Relaxed point defects in AgInZn6Te8 (P-42m)

Each is one defect in a periodic cell, named by the atoms that it adds and removes. Nearby atoms may have rearranged, and its site needn't be the most stable one. Unless it was free, the lattice is the bulk crystal's, which may come from another functional.

One Ag vacancy (Ag3In4Te32Zn24), relaxed in r2SCAN+rVV10:
63
Lattice="12.3319 0 0 0 12.3319 0 12.3319 12.3319 12.3549" pbc="T T T"
Ag 6.166 0 0
In 3.022 3.022 0.042
Ag 0 6.166 0
Ag 6.166 6.166 0
In 9.31 9.31 0.042
Te 10.965 10.965 1.553
Te 13.699 13.699 1.553
Te 4.633 4.633 1.683
Te 10.822 4.631 1.697
Te 7.699 7.699 1.683
Te 13.841 7.701 1.697
Te 4.631 10.822 1.697
Te 7.701 13.841 1.697
Zn 12.276 9.315 3.13
Zn 9.315 12.276 3.13
Zn 15.349 12.387 3.13
Zn 12.387 15.349 3.13
Zn 9.257 6.166 3.175
Zn 15.407 6.166 3.175
Zn 6.166 9.257 3.175
Zn 6.166 15.407 3.175
Te 10.801 7.716 4.667
Te 16.961 7.702 4.676
Te 7.716 10.801 4.667
Te 13.865 10.799 4.67
Te 10.799 13.865 4.67
Te 16.947 13.863 4.667
Te 13.863 16.947 4.667
Te 7.702 16.961 4.676
Zn 6.166 6.166 6.177
Zn 12.332 6.166 6.177
Zn 9.255 9.255 6.182
Zn 15.408 9.255 6.173
Zn 6.166 12.332 6.177
Zn 12.332 12.332 6.177
Zn 9.255 15.408 6.173
Zn 15.408 15.408 6.182
Te 7.702 7.702 7.679
Te 13.863 7.716 7.688
Te 10.799 10.799 7.685
Te 16.947 10.801 7.688
Te 7.716 13.863 7.688
Te 13.865 13.865 7.685
Te 10.801 16.947 7.688
Te 16.961 16.961 7.679
Zn 12.387 9.315 9.225
Zn 18.498 9.257 9.18
Zn 15.349 12.276 9.225
Zn 9.315 12.387 9.225
Zn 12.276 15.349 9.225
Zn 18.498 15.407 9.18
Zn 9.257 18.498 9.18
Zn 15.407 18.498 9.18
Te 20.033 10.822 10.658
Te 16.963 13.841 10.658
Te 13.841 16.963 10.658
Te 20.031 16.965 10.672
Te 10.822 20.033 10.658
Te 16.965 20.031 10.672
Te 13.699 10.965 10.802
Te 10.965 13.699 10.802
In 21.642 15.353 12.312
In 15.353 21.642 12.312
